Relaxed structures from a DFT study of these cases:
- an O vacancy with added 2 F near the interface of amorphous SiO2 on amorphous InGaZnO4
- an O vacancy near the interface of amorphous SiO2 on amorphous InGaZnO4

They can include metastable forms and reference structures, such as a clean host or a free molecule. Learned potentials proposed many of the starting structures, and made any amorphous part.

A periodic cell (F2Ga20In20O149Si35Zn20, charge +1, net moment 1 μB), relaxed in r2SCAN:
246
Lattice="11 0 0 0 11 0 0 0 26.3236" pbc="T T T"
Si 9.318 10.078 0.126
O 7.624 9.952 0.204
O 4.712 10.269 0.165
O 6.718 1.877 0.426
O 9.759 0.541 0.506
O 1.551 7.459 0.544
Zn 8.834 2.141 0.632
O 4.636 3.723 0.591
Zn 0.446 5.776 0.595
Ga 6.28 0.142 0.748
O 2.129 2.482 0.757
O 2.048 10.391 0.838
In 5.404 5.779 0.922
O 9.542 6.008 1.026
O 6.627 7.463 1.19
O 10.008 9.021 1.181
In 8.626 7.569 1.909
Ga 0.93 8.742 1.888
Zn 3.018 3.865 1.972
In 1.89 0.992 2.22
O 9.081 3.226 2.209
O 1.085 4.73 2.208
O 6.079 10.801 2.523
O 4.327 5.409 2.688
Zn 4.63 9.39 2.673
O 2.735 8.461 2.835
Ga 10.718 3.615 2.891
O 10.994 7.489 3.097
O 6.042 2.858 3.189
O 0.744 10.255 3.171
O 3.518 10.938 3.338
O 0.502 2.042 3.405
O 3.18 2.546 3.453
Zn 7.892 2.494 3.496
Zn 3.702 7.002 3.737
O 8.185 8.561 3.69
Ga 5.593 4.532 3.784
O 7.056 5.654 3.918
Zn 0.843 5.919 3.881
Zn 7.433 10.305 3.879
In 5.049 1.22 4.004
Ga 2.269 9.825 4.153
O 8.591 0.84 4.267
O 5.161 8.245 4.257
O 10.397 4.54 4.532
In 10.671 0.614 4.695
In 9.987 8.178 4.79
O 2.446 6.157 4.94
Zn 6.854 7.426 4.873
Ga 2.574 2.226 5.169
O 6.197 10.924 5.303
O 1.777 0.579 5.441
O 4.81 4.615 5.449
In 8.44 4.972 5.38
O 7.333 3.183 5.605
O 2.687 9.014 5.718
O 10.626 9.831 5.773
O 4.281 1.907 5.926
O 8.616 6.987 5.889
Zn 5.057 9.333 5.957
O 0.207 7.002 6.121
O 1.902 3.571 6.304
Ga 3.201 5.006 6.283
In 7.921 1.248 6.365
O 10.123 1.875 6.357
Zn 10.894 3.678 6.356
Ga 1.914 7.523 6.487
Ga 5.682 3.544 6.732
O 6.244 7.973 6.938
O 9.453 4.788 7.316
In 2.079 10.495 7.261
O 3.027 6.409 7.45
Ga 10.028 6.64 7.534
O 8.238 10.527 7.473
Ga 4.57 0.995 7.643
O 6.184 1.878 7.639
Zn 10.095 9.826 7.624
O 4.29 10.177 7.566
O 6.609 4.947 7.685
O 4.041 3.938 7.872
Ga 7.556 8.861 7.86
O 1.558 8.645 8.17
O 2.807 1.281 8.265
O 9.248 8.152 8.325
Zn 10.374 1.694 8.361
Ga 2.418 3.078 8.395
Zn 5.697 6.656 8.366
O 0.354 0.035 8.46
O 8.519 2.247 8.539
Ga 7.995 4.071 8.594
O 0.582 3.273 8.741
O 0.365 6.155 8.809
In 2.294 6.978 9.394
Ga 6.872 1.496 9.479
O 4.364 7.67 9.475
O 6.895 9.15 9.572
O 5.124 0.72 9.694
Ga 10.791 4.666 9.716
In 4.816 9.63 9.747
Zn 4.862 4.179 9.775
O 6.633 3.34 9.947
Zn 0.967 9.633 9.927
O 8.943 4.91 9.979
O 3.175 3.098 10.197
O 6.308 6.205 10.403
O 3.522 5.606 10.556
O 2.836 10.115 10.597
O 10.393 10.419 10.744
In 3.133 1.131 10.763
In 8.482 9.553 10.829
O 7.778 0.769 10.97
O 1.397 8.047 11.081
Ga 7.942 5.965 11.21
O 9.967 2.639 11.344
O 0.578 5.033 11.341
Ga 4.791 6.805 11.302
Zn 2.394 4.307 11.475
O 9.016 7.402 11.628
In 7.919 2.908 11.703
Ga 10.714 0.991 11.781
O 1.422 1.649 11.957
O 4.776 8.584 12.036
In 0.191 6.946 12.379
O 5.944 2.522 12.476
O 7.569 4.793 12.584
O 3.787 0.81 12.748
Zn 10.738 3.831 12.713
In 2.737 9.048 12.704
O 7.539 9.492 12.697
O 4.558 5.806 13.053
O 9.958 0.036 13.206
Zn 7.947 0.342 13.198
Si 5.119 1.464 13.416
O 2.43 4.274 13.398
O 2.199 6.969 13.416
O 10.281 5.506 13.633
Zn 8.52 8.001 13.562
Ga 5.77 9.273 13.565
O 8.528 2.158 13.666
O 10.416 8.434 13.703
O 1.384 10.209 13.744
O 6.061 0.2 13.82
In 5.85 4.243 13.836
In 2.295 2.099 13.943
Si 3.108 5.702 13.882
F 0.242 2.674 14.139
Si 10.838 9.956 14.094
O 4.495 2.561 14.448
O 6.688 7.863 14.427
O 4.082 9.256 14.526
Si 8.603 2.611 15.206
Si 9.784 5.496 15.17
O 6.33 5.349 15.428
O 8.664 6.679 15.372
F 7.028 2.715 15.501
O 9.109 4.086 15.489
O 3.436 5.602 15.465
Si 7.008 6.76 15.6
O 10.291 10.183 15.611
O 2.129 1.894 15.926
O 0.043 5.686 16.137
Si 4.006 9.631 16.128
O 9.372 1.6 16.18
O 5.279 10.581 16.377
Si 9.363 0.034 16.62
O 2.676 10.409 16.601
O 7.793 10.641 16.555
O 4.41 3.642 17.007
Si 3.601 5.033 16.987
O 6.651 7.347 17.059
O 4.205 8.347 17.075
Si 2.424 0.932 17.156
Si 6.443 0.083 17.351
O 6.246 1.669 17.586
O 2.096 4.871 17.593
Si 0.586 5.455 17.633
Si 5.249 7.411 17.885
Si 4.896 2.471 18.005
O 4.47 6.003 17.956
O 3.7 1.386 18.065
O 9.876 10.784 18.121
O 1.176 0.984 18.172
O 0.572 6.932 18.298
O 10.593 4.493 18.485
O 6.432 10.402 18.811
Si 10.851 0.711 19.021
O 9.994 2.054 19.305
O 5.26 3.118 19.444
O 5.677 7.966 19.356
O 2.561 7.995 19.671
Si 10.313 3.555 19.777
Si 1.086 7.329 19.761
Si 5.811 9.482 19.965
O 0.249 0.013 20.411
O 4.286 9.874 20.364
O 3.074 4.094 20.475
O 0.094 8.391 20.47
O 0.63 3.457 20.703
Si 4.647 3.874 20.71
O 9.099 4.124 20.715
O 1.179 5.998 20.664
O 5.267 5.358 20.926
Si 3.266 8.758 20.919
Si 1.699 4.557 21.149
Si 0.544 9.713 21.305
O 6.653 9.652 21.327
O 2.103 9.54 21.723
O 3.993 7.622 21.836
O 4.895 3.002 22.05
Si 4.982 6.381 22.144
Si 8.787 3.949 22.295
O 7.49 3.024 22.529
O 6.431 6.956 22.53
O 1.865 4.662 22.748
O 10.746 9.845 22.682
O 6.017 0.81 22.827
Si 6.677 10.332 22.816
O 8.87 8.025 22.889
Si 6.061 2.406 22.991
O 10.117 3.392 23.026
O 8.508 5.387 23.061
O 8.253 10.581 23.145
Si 7.834 6.863 23.276
O 4.34 5.508 23.379
Si 9.389 9.478 23.427
Si 2.886 5.012 23.934
O 5.99 9.397 23.921
O 5.748 2.832 24.532
Si 10.545 3.398 24.594
O 0.713 2.308 24.84
O 2.946 3.654 24.832
O 2.334 6.306 24.76
O 7.589 6.915 24.892
O 9.705 9.454 25.005
O 2.826 9.054 25.107
O 2.971 0.883 25.176
O 10.887 4.887 25.199
O 9.113 3.133 25.351
Si 2.218 2.328 25.459
In 8.704 5.235 25.662
Si 2.744 7.539 25.727
In 6.177 8.429 25.673
Si 3.127 10.435 25.94
Si 5.932 3.181 26.097
O 4.302 7.247 26.196
O 6.861 4.525 26.311

A periodic cell (F2Ga20In20O149Si35Zn20, charge +1, net moment 1 μB), relaxed in r2SCAN:
246
Lattice="11 0 0 0 11 0 0 0 26.3236" pbc="T T T"
Si 9.323 10.058 0.134
O 7.631 9.946 0.223
O 4.704 10.25 0.152
O 6.723 1.856 0.384
O 9.786 0.529 0.456
O 4.646 3.716 0.549
O 1.563 7.445 0.527
Zn 8.836 2.114 0.572
Zn 0.47 5.766 0.566
Ga 6.264 0.13 0.728
O 2.131 2.478 0.721
O 2.035 10.382 0.805
In 5.418 5.755 0.929
O 9.572 5.987 1.019
O 6.674 7.412 1.167
O 10.015 9.019 1.196
Zn 2.991 3.865 1.948
In 8.66 7.542 1.918
Ga 0.92 8.732 1.879
O 9.052 3.216 2.143
In 1.849 0.989 2.18
O 1.066 4.723 2.186
O 6.027 10.81 2.498
O 4.274 5.406 2.656
Zn 4.571 9.405 2.652
Ga 10.68 3.617 2.842
O 2.684 8.468 2.829
O 5.984 2.865 3.149
O 10.952 7.481 3.085
O 0.703 10.261 3.14
O 3.465 10.944 3.309
O 0.464 2.046 3.369
O 3.122 2.549 3.42
Zn 7.838 2.504 3.421
Zn 3.653 7.005 3.722
O 8.164 8.584 3.653
Ga 5.535 4.532 3.766
Zn 7.377 10.309 3.847
O 6.988 5.667 3.859
Zn 0.805 5.913 3.863
In 4.988 1.231 3.974
O 8.543 0.852 4.203
O 5.115 8.251 4.223
Ga 2.216 9.852 4.154
O 10.339 4.547 4.475
In 10.618 0.606 4.642
Zn 6.814 7.454 4.823
In 9.951 8.189 4.779
O 2.401 6.156 4.926
Ga 2.478 2.227 5.126
In 8.389 5 5.314
O 6.139 10.934 5.261
O 1.716 0.561 5.407
O 4.733 4.62 5.425
O 7.286 3.219 5.541
O 2.638 9.014 5.698
O 8.551 7.001 5.82
O 10.61 9.836 5.76
O 4.18 1.917 5.866
Zn 4.998 9.348 5.929
O 0.166 6.986 6.099
In 7.892 1.274 6.29
O 10.104 1.869 6.298
O 1.812 3.573 6.278
Zn 10.816 3.678 6.285
Ga 3.119 4.991 6.274
Ga 1.871 7.531 6.481
Ga 5.628 3.566 6.681
O 6.195 8.008 6.92
O 9.413 4.831 7.275
In 1.945 10.487 7.263
O 2.973 6.395 7.447
O 8.19 10.545 7.402
O 6.082 1.876 7.49
Ga 10.008 6.655 7.521
O 4.2 10.181 7.526
Ga 4.435 1.009 7.565
O 6.553 4.987 7.606
Zn 10.029 9.811 7.599
O 3.952 3.911 7.863
Ga 7.5 8.895 7.857
O 1.491 8.623 8.134
O 2.678 1.281 8.191
Zn 10.296 1.677 8.31
Zn 5.656 6.669 8.303
O 9.181 8.14 8.269
O 8.438 2.32 8.353
Ga 2.323 3.054 8.412
Ga 7.961 4.122 8.484
O 0.223 10.989 8.543
O 0.5 3.245 8.803
O 0.318 6.173 8.836
Ga 6.727 1.574 9.251
In 2.271 7.029 9.386
O 4.359 7.677 9.447
O 5.006 0.786 9.567
O 6.854 9.252 9.556
Zn 4.745 4.191 9.736
Ga 10.772 4.688 9.729
In 4.758 9.673 9.675
O 6.519 3.383 9.829
O 8.912 4.723 10.002
Zn 0.867 9.711 10.022
O 3.067 3.08 10.235
O 6.335 6.209 10.382
O 2.776 10.144 10.546
O 7.758 0.924 10.598
O 3.499 5.616 10.591
In 8.348 9.967 10.833
In 3.173 1.129 10.865
O 1.401 8.059 11.076
O 10.392 10.492 11.113
Ga 7.953 5.907 11.189
Ga 4.817 6.828 11.244
O 0.492 4.98 11.409
In 7.868 2.835 11.478
Zn 2.333 4.326 11.526
O 9.092 7.251 11.6
O 9.85 2.52 11.87
O 4.772 8.532 12.037
Ga 10.808 0.987 12.191
O 1.56 1.609 12.255
In 0.188 6.97 12.343
O 6.047 2.374 12.428
O 4.228 0.332 12.505
O 7.606 4.662 12.528
O 7.438 9.534 12.582
In 2.804 9.093 12.676
Zn 10.534 3.972 12.893
O 4.663 5.766 13.087
Si 5.211 1.296 13.339
Zn 8.509 8.115 13.29
O 2.304 7.022 13.435
O 2.454 4.37 13.459
Ga 5.846 9.332 13.507
O 10.375 8.454 13.637
O 9.983 0.141 13.656
In 5.857 4.131 13.659
O 10.263 5.664 13.749
O 1.413 10.11 13.808
Si 3.199 5.762 13.909
O 6.236 0.282 14.115
In 2.232 2.322 14.179
O 4.361 2.401 14.2
Si 10.893 9.858 14.246
F 0.22 2.875 14.295
O 6.818 7.836 14.371
O 4.226 9.277 14.542
Zn 7.824 1.076 14.835
O 7.108 2.919 15.01
Si 9.941 5.709 15.321
O 6.773 5.362 15.429
O 3.615 5.623 15.483
Si 7.231 6.951 15.644
O 9.217 4.324 15.742
O 8.864 6.898 15.678
O 9.477 1.235 15.804
O 10.461 9.81 15.824
Si 7.666 4.058 15.981
O 2.062 1.992 16.134
O 0.308 5.791 16.137
Si 4.07 9.589 16.141
O 2.795 10.484 16.537
O 5.409 10.351 16.59
O 7.9 10.526 16.68
Si 9.524 10.826 16.657
O 4.566 3.637 16.927
Si 3.732 5.03 16.997
O 6.617 7.456 17.023
O 4.084 8.251 17.055
Si 2.506 0.941 17.23
O 6.338 1.625 17.436
Si 6.55 0.015 17.465
F 7.437 3.985 17.533
O 2.248 4.873 17.629
Si 0.757 5.511 17.657
Si 5.229 7.457 17.882
Si 5.027 2.465 17.96
O 4.625 5.967 17.98
O 3.834 1.393 18.068
O 9.977 10.789 18.188
O 0.739 6.989 18.313
O 1.371 0.806 18.366
O 10.71 4.574 18.469
O 6.569 10.543 18.995
Si 10.956 0.706 19.094
O 10.143 2.1 19.207
O 5.694 8.075 19.312
O 5.383 3.134 19.389
Si 10.405 3.596 19.729
O 2.675 8.088 19.701
Si 1.221 7.382 19.786
Si 5.886 9.531 20.04
O 3.154 4.029 20.428
O 0.193 0.052 20.544
O 0.204 8.414 20.501
O 4.38 9.949 20.464
O 1.354 6.026 20.644
O 0.7 3.498 20.677
Si 4.734 3.864 20.666
O 9.164 4.115 20.657
O 5.285 5.375 20.904
Si 3.347 8.825 20.982
Si 1.806 4.558 21.119
O 6.74 9.59 21.395
Si 0.599 9.734 21.373
O 2.172 9.611 21.761
O 4.052 7.65 21.867
O 4.99 2.983 21.994
Si 5.024 6.383 22.145
Si 8.85 3.943 22.241
O 7.567 3 22.478
O 6.477 6.949 22.51
O 1.951 4.652 22.715
O 6.093 0.798 22.827
O 10.831 9.781 22.77
O 8.911 8.01 22.871
Si 6.756 10.322 22.859
Si 6.139 2.398 22.963
O 10.178 3.394 22.979
O 8.554 5.377 22.99
O 8.333 10.573 23.173
Si 7.882 6.839 23.252
O 4.398 5.5 23.378
Si 9.438 9.438 23.457
Si 2.942 4.996 23.927
O 6.051 9.403 23.962
O 5.808 2.856 24.488
Si 10.573 3.392 24.555
O 0.737 2.299 24.799
O 2.985 3.625 24.799
O 2.376 6.279 24.755
O 7.63 6.875 24.864
O 9.699 9.371 25.039
O 2.984 0.863 25.148
O 2.838 9.031 25.086
O 10.907 4.877 25.173
O 9.132 3.118 25.295
Si 2.237 2.311 25.428
In 8.726 5.209 25.668
Si 2.767 7.523 25.723
In 6.22 8.392 25.685
Si 3.127 10.417 25.92
Si 5.95 3.176 26.068
O 4.324 7.238 26.201
O 6.886 4.506 26.315

A periodic cell (F2Ga20In20O149Si35Zn20, charge +3, net moment 1 μB), relaxed in r2SCAN:
246
Lattice="11 0 0 0 11 0 0 0 26.3236" pbc="T T T"
Si 9.295 10.064 0.147
O 7.607 9.939 0.234
O 4.646 10.223 0.246
O 6.705 1.853 0.387
O 9.753 0.526 0.531
Zn 0.467 5.758 0.542
O 1.563 7.435 0.535
Zn 8.809 2.119 0.578
O 4.641 3.714 0.558
Ga 6.244 0.127 0.719
O 2.124 2.467 0.723
O 1.972 10.353 0.805
In 5.404 5.749 0.9
O 9.564 5.959 1.031
O 6.654 7.411 1.164
O 9.99 9.014 1.203
Ga 0.915 8.753 1.844
Zn 2.994 3.853 1.926
In 8.634 7.531 1.888
In 1.815 0.99 2.169
O 9.035 3.208 2.163
O 1.059 4.715 2.179
Zn 4.519 9.438 2.513
O 6.017 10.827 2.502
O 4.265 5.418 2.649
Ga 10.67 3.623 2.84
O 2.708 8.485 2.819
O 10.967 7.496 3.081
O 0.692 10.258 3.149
O 5.986 2.889 3.163
O 3.448 10.959 3.284
O 0.453 2.053 3.378
Zn 7.829 2.493 3.438
O 3.125 2.565 3.429
Zn 3.643 7.008 3.693
O 8.135 8.586 3.652
Ga 5.507 4.549 3.765
Zn 0.817 5.912 3.811
Zn 7.347 10.318 3.845
O 6.961 5.699 3.9
In 4.969 1.245 3.951
Ga 2.216 9.864 4.147
O 8.528 0.843 4.237
O 5.142 8.235 4.2
O 10.329 4.564 4.475
In 10.621 0.612 4.648
Zn 6.803 7.478 4.827
In 9.962 8.208 4.75
O 2.378 6.188 4.926
Ga 2.489 2.236 5.133
In 8.386 4.993 5.327
O 6.1 10.924 5.254
O 1.729 0.566 5.409
O 4.728 4.644 5.432
O 7.285 3.22 5.553
O 8.473 7.04 5.738
O 2.668 9.013 5.688
O 10.633 9.834 5.752
O 4.2 1.934 5.874
Zn 4.94 9.367 5.897
O 0.113 7.003 6.122
In 7.897 1.288 6.312
O 10.104 1.893 6.302
O 1.819 3.583 6.281
Zn 10.83 3.704 6.275
Ga 3.113 5.007 6.271
Ga 1.853 7.532 6.453
Ga 5.614 3.567 6.683
O 6.211 8 6.843
O 9.413 4.88 7.267
In 1.967 10.492 7.263
O 2.931 6.401 7.443
O 8.215 10.528 7.36
O 6.099 1.874 7.508
O 4.219 10.175 7.529
Ga 4.451 1.006 7.569
O 6.57 4.993 7.601
Ga 10.093 6.644 7.631
Zn 10.052 9.801 7.588
Ga 7.507 8.897 7.819
O 3.966 3.928 7.867
O 1.472 8.627 8.131
O 2.696 1.288 8.189
O 9.181 8.126 8.24
Zn 10.319 1.686 8.306
Zn 5.688 6.651 8.322
O 8.464 2.321 8.379
Ga 2.339 3.063 8.413
O 0.241 0.002 8.507
Ga 7.967 4.127 8.501
O 0.511 3.251 8.798
O 0.359 6.154 8.906
Ga 6.715 1.571 9.28
In 2.299 7.045 9.394
O 4.389 7.67 9.412
O 6.867 9.242 9.517
O 5.003 0.775 9.58
Zn 4.753 4.189 9.747
In 4.769 9.665 9.709
O 6.538 3.388 9.83
Ga 10.795 4.656 9.786
O 8.93 4.747 10
Zn 0.862 9.713 10.011
O 3.081 3.09 10.235
O 6.344 6.216 10.393
O 2.769 10.146 10.526
O 7.734 0.892 10.625
O 3.504 5.628 10.595
In 8.382 9.932 10.798
In 3.154 1.134 10.862
O 1.395 8.081 11.083
O 10.392 10.48 11.06
Ga 7.959 5.897 11.203
Ga 4.823 6.811 11.273
O 0.515 4.973 11.445
In 7.863 2.823 11.5
Zn 2.356 4.326 11.545
O 9.101 7.25 11.624
O 9.847 2.51 11.858
O 4.749 8.542 12.008
Ga 10.781 0.948 12.191
O 1.532 1.628 12.226
O 5.997 2.357 12.376
In 0.216 6.989 12.388
O 4.174 0.325 12.53
O 7.59 4.649 12.528
O 7.43 9.414 12.528
In 2.778 9.146 12.696
Zn 10.573 3.937 12.912
O 4.657 5.75 13.091
Si 5.231 1.254 13.325
Zn 8.503 8.047 13.331
O 2.301 7.027 13.424
O 2.462 4.353 13.483
Ga 5.825 9.286 13.496
O 9.813 0.175 13.659
In 5.846 4.08 13.666
O 10.311 5.651 13.74
O 10.337 8.477 13.708
O 1.289 10.215 13.707
Si 3.194 5.764 13.922
O 6.317 0.214 13.989
In 2.247 2.285 14.164
O 4.408 2.35 14.239
Si 10.792 9.94 14.234
F 0.184 2.748 14.282
O 6.768 7.744 14.327
O 4.198 9.257 14.518
Zn 8.109 0.961 14.561
O 7.272 2.764 14.892
Si 9.953 5.697 15.306
O 6.794 5.214 15.379
O 3.595 5.664 15.497
Si 7.187 6.831 15.594
O 8.82 6.848 15.601
O 9.281 4.281 15.68
Si 7.75 3.913 15.904
O 10.489 9.98 15.85
O 2.014 1.968 16.113
Si 4.092 9.591 16.125
O 9.445 1.41 16.195
O 0.282 5.846 16.16
O 5.466 10.355 16.471
O 2.821 10.492 16.502
O 7.94 10.716 16.605
Si 9.569 10.863 16.821
O 4.499 3.65 16.918
Si 3.684 5.05 17.011
O 6.592 7.344 16.972
O 4.124 8.282 17.067
Si 2.469 0.924 17.216
Si 6.523 0.078 17.409
O 6.249 1.661 17.416
F 7.511 3.854 17.451
O 2.2 4.888 17.632
Si 0.713 5.529 17.684
Si 5.238 7.432 17.882
Si 4.95 2.489 17.965
O 4.574 5.973 18.004
O 3.761 1.409 18.083
O 1.293 0.728 18.297
O 0.684 6.992 18.364
O 9.938 10.681 18.354
O 10.673 4.555 18.458
O 6.578 10.519 18.907
Si 10.956 0.676 19.169
O 10.145 2.071 19.232
O 5.756 8.056 19.285
O 5.337 3.155 19.381
Si 10.396 3.582 19.731
O 2.664 8.059 19.717
Si 1.191 7.393 19.828
Si 5.908 9.527 19.995
O 3.152 4.123 20.439
O 4.39 9.925 20.394
O 0.21 8.466 20.533
O 0.285 0.102 20.625
O 0.707 3.5 20.66
Si 4.723 3.891 20.673
O 9.158 4.102 20.661
O 1.285 6.048 20.708
O 5.341 5.373 20.923
Si 3.37 8.813 20.97
Si 1.782 4.58 21.136
O 6.744 9.611 21.361
Si 0.651 9.753 21.429
O 2.225 9.6 21.791
O 4.091 7.652 21.856
O 4.959 2.985 21.989
Si 8.842 3.941 22.243
Si 5.047 6.382 22.154
O 7.54 3.029 22.489
O 6.488 6.959 22.558
O 1.929 4.626 22.735
O 6.096 0.807 22.797
O 10.872 9.795 22.821
Si 6.765 10.336 22.832
Si 6.116 2.404 22.95
O 8.937 8.021 22.878
O 10.163 3.369 22.981
O 8.578 5.38 23.006
O 8.346 10.581 23.141
Si 7.914 6.846 23.258
O 4.387 5.499 23.375
Si 9.453 9.456 23.457
Si 2.94 4.977 23.925
O 6.058 9.445 23.966
O 5.779 2.836 24.485
Si 10.57 3.368 24.549
O 0.734 2.278 24.802
O 2.99 3.606 24.805
O 2.368 6.247 24.777
O 7.671 6.888 24.878
O 9.681 9.408 25.049
O 2.822 9.017 25.089
O 2.977 0.841 25.172
O 10.896 4.857 25.172
O 9.134 3.098 25.307
Si 2.234 2.297 25.425
In 6.236 8.371 25.648
In 8.726 5.194 25.653
Si 2.762 7.505 25.718
Si 3.089 10.393 25.933
Si 5.936 3.169 26.055
O 4.325 7.241 26.189
O 6.877 4.5 26.295

A periodic cell (F2Ga20In20O149Si35Zn20, charge +2), relaxed in r2SCAN:
246
Lattice="11 0 0 0 11 0 0 0 26.3236" pbc="T T T"
O 6.878 4.539 0.013
Si 9.321 10.094 0.106
O 7.628 9.961 0.159
O 4.708 10.263 0.17
O 6.715 1.885 0.421
O 9.743 0.551 0.546
O 1.556 7.455 0.522
Zn 8.823 2.156 0.632
O 4.643 3.748 0.603
Zn 0.454 5.777 0.578
Ga 6.283 0.144 0.723
O 2.155 2.482 0.748
O 2.04 10.38 0.824
In 5.407 5.796 0.929
O 9.545 6.002 1.016
O 6.62 7.491 1.177
O 10.006 9.025 1.153
In 8.623 7.574 1.871
Ga 0.943 8.745 1.853
Zn 3.024 3.864 1.967
In 1.897 0.992 2.201
O 9.067 3.235 2.213
O 1.089 4.728 2.192
O 6.091 10.793 2.501
Zn 4.643 9.377 2.625
O 4.328 5.412 2.696
O 2.766 8.453 2.811
Ga 10.72 3.619 2.87
O 0.017 7.491 3.067
O 6.034 2.85 3.181
O 0.752 10.236 3.162
O 3.531 10.931 3.309
O 0.482 2.028 3.357
O 3.172 2.541 3.454
Zn 7.883 2.493 3.498
Zn 3.712 7.001 3.741
O 8.19 8.545 3.669
Ga 5.579 4.519 3.787
Zn 7.444 10.289 3.837
O 7.04 5.64 3.934
Zn 0.858 5.921 3.856
In 5.053 1.206 3.988
Ga 2.291 9.813 4.122
O 8.586 0.828 4.242
O 5.179 8.244 4.251
O 10.401 4.54 4.511
In 10.677 0.602 4.655
In 10.008 8.184 4.751
O 2.454 6.141 4.936
Zn 6.873 7.418 4.869
Ga 2.584 2.207 5.172
O 6.224 10.9 5.277
O 1.77 0.563 5.412
In 8.436 4.945 5.372
O 4.8 4.572 5.458
O 7.338 3.149 5.588
O 2.687 9.011 5.696
O 10.521 9.855 5.772
O 4.287 1.871 5.92
O 8.644 6.966 5.857
Zn 5.078 9.319 5.942
O 0.23 7.032 6.087
In 7.931 1.207 6.338
O 10.128 1.865 6.321
O 1.899 3.549 6.307
Zn 10.899 3.67 6.303
Ga 3.192 4.972 6.278
Ga 1.945 7.51 6.476
Ga 5.681 3.503 6.73
O 6.263 7.949 6.935
In 2.061 10.481 7.237
O 9.478 4.774 7.296
O 3.09 6.399 7.424
Ga 10.026 6.643 7.468
O 4.311 10.142 7.545
O 6.189 1.828 7.605
Zn 10.051 9.841 7.641
O 8.168 10.548 7.582
Ga 4.555 0.969 7.656
O 6.624 4.91 7.662
O 4.04 3.888 7.91
Ga 7.551 8.831 7.904
O 2.794 1.242 8.239
O 1.623 8.63 8.172
Zn 10.402 1.671 8.308
Zn 5.671 6.584 8.317
O 9.256 8.133 8.299
O 0.358 0.006 8.445
Ga 2.42 3.024 8.434
O 8.551 2.229 8.499
Ga 8.002 4.037 8.592
O 0.407 6.154 8.717
O 0.589 3.238 8.79
Ga 6.899 1.413 9.383
In 2.327 6.93 9.362
O 4.4 7.598 9.484
Ga 10.804 4.709 9.63
O 6.891 9.04 9.629
O 5.108 0.685 9.678
In 4.815 9.587 9.693
Zn 4.858 4.073 9.828
O 6.652 3.26 9.906
O 8.968 4.903 9.944
Zn 0.976 9.604 9.932
O 3.138 3.021 10.254
O 6.303 6.041 10.433
O 3.484 5.535 10.573
O 2.892 10.092 10.669
O 10.367 10.355 10.746
O 7.736 0.674 10.889
In 3.155 1.098 10.927
In 8.449 9.539 10.898
O 1.407 7.969 11.018
Ga 7.952 5.88 11.216
O 0.514 5.039 11.321
Ga 4.805 6.687 11.294
O 9.79 2.547 11.499
Zn 2.321 4.258 11.506
In 7.735 2.7 11.733
O 8.974 7.335 11.697
Ga 10.625 0.907 11.754
O 1.297 1.632 12.032
O 4.826 8.459 12.028
O 5.736 2.524 12.343
In 0.16 6.989 12.387
Zn 10.387 4 12.543
O 7.69 4.649 12.589
In 2.801 8.826 12.618
O 7.594 9.461 12.818
O 3.653 1.045 13.01
O 4.568 5.678 13.066
O 9.861 0.096 13.253
O 2.201 6.833 13.348
O 1.256 9.885 13.328
O 2.414 4.146 13.442
Zn 7.93 0.252 13.538
Si 5.134 1.525 13.504
Ga 5.76 9.207 13.53
O 5.984 0.141 13.637
O 10.257 5.52 13.704
Zn 8.545 7.971 13.676
O 10.388 8.502 13.664
In 5.983 4.237 13.878
Si 3.11 5.586 13.885
In 2.04 2.019 14.009
O 8.128 2.144 14.019
Si 10.849 10.083 14.155
F 10.677 2.763 14.274
O 6.652 7.755 14.364
O 4.087 9.27 14.487
O 5.06 2.55 14.731
F 0.686 0.48 14.855
Si 9.234 2.574 15.102
Si 9.737 5.495 15.242
O 8.637 6.707 15.421
O 6.373 5.314 15.521
O 3.399 5.635 15.469
O 9.005 4.085 15.583
Si 6.965 6.764 15.635
O 10.003 9.945 15.584
O 2.28 2.301 15.966
Si 4.032 9.797 16.052
O 9.572 1.534 16.247
O 0.003 5.677 16.188
O 5.361 10.682 16.269
O 2.745 10.705 16.387
O 7.814 10.73 16.705
Si 9.405 10.957 16.687
Si 3.566 5.146 17.017
O 6.55 7.478 17.009
Si 2.505 1.176 17.091
O 4.46 3.827 17.084
O 4.13 8.577 17.095
Si 6.422 0.248 17.338
O 6.317 1.863 17.403
O 2.077 4.934 17.633
Si 0.561 5.483 17.69
O 4.369 6.207 17.944
Si 5.164 7.598 17.867
O 3.801 1.502 18.021
Si 4.984 2.611 17.977
O 1.244 1.134 18.087
O 10.056 10.717 18.128
O 0.528 6.966 18.336
O 10.586 4.482 18.509
O 6.235 10.67 18.833
Si 10.988 0.727 18.994
O 10.056 2.012 19.324
O 5.653 8.155 19.311
O 5.369 3.147 19.456
O 2.54 8.052 19.708
Si 10.339 3.525 19.796
Si 1.074 7.359 19.794
Si 5.731 9.652 19.971
O 0.49 0.013 20.34
O 3.117 4.101 20.412
O 0.078 8.405 20.52
O 4.213 9.951 20.454
O 0.668 3.458 20.705
Si 4.689 3.899 20.696
O 9.113 4.085 20.72
O 1.208 6.002 20.655
O 5.289 5.391 20.918
Si 3.249 8.774 20.984
Si 1.751 4.56 21.119
Si 0.568 9.739 21.317
O 6.631 9.771 21.302
O 4.022 7.63 21.842
O 2.078 9.472 21.851
O 4.902 3.043 22.05
Si 5.021 6.402 22.148
Si 8.799 3.953 22.301
O 6.474 6.986 22.507
O 7.493 3.047 22.555
O 10.668 10.003 22.606
O 1.945 4.656 22.714
Si 6.63 10.372 22.825
O 5.976 0.85 22.875
O 8.902 8.067 22.889
Si 6.053 2.445 23.007
O 10.129 3.39 23.031
O 8.544 5.409 23.049
O 8.194 10.604 23.2
Si 7.874 6.89 23.26
O 4.396 5.53 23.396
Si 9.377 9.541 23.412
Si 2.935 5.013 23.921
O 5.926 9.401 23.892
O 5.745 2.886 24.542
Si 10.561 3.398 24.594
O 2.351 6.297 24.741
O 0.73 2.313 24.843
O 2.971 3.655 24.823
O 7.613 6.936 24.878
O 9.755 9.521 24.98
O 2.83 9.051 25.092
O 2.981 0.879 25.169
O 10.893 4.894 25.189
Si 2.24 2.332 25.45
O 9.129 3.135 25.358
In 8.709 5.242 25.639
In 6.167 8.432 25.638
Si 2.751 7.534 25.706
Si 3.127 10.429 25.927
Si 5.938 3.204 26.108
O 4.306 7.25 26.186
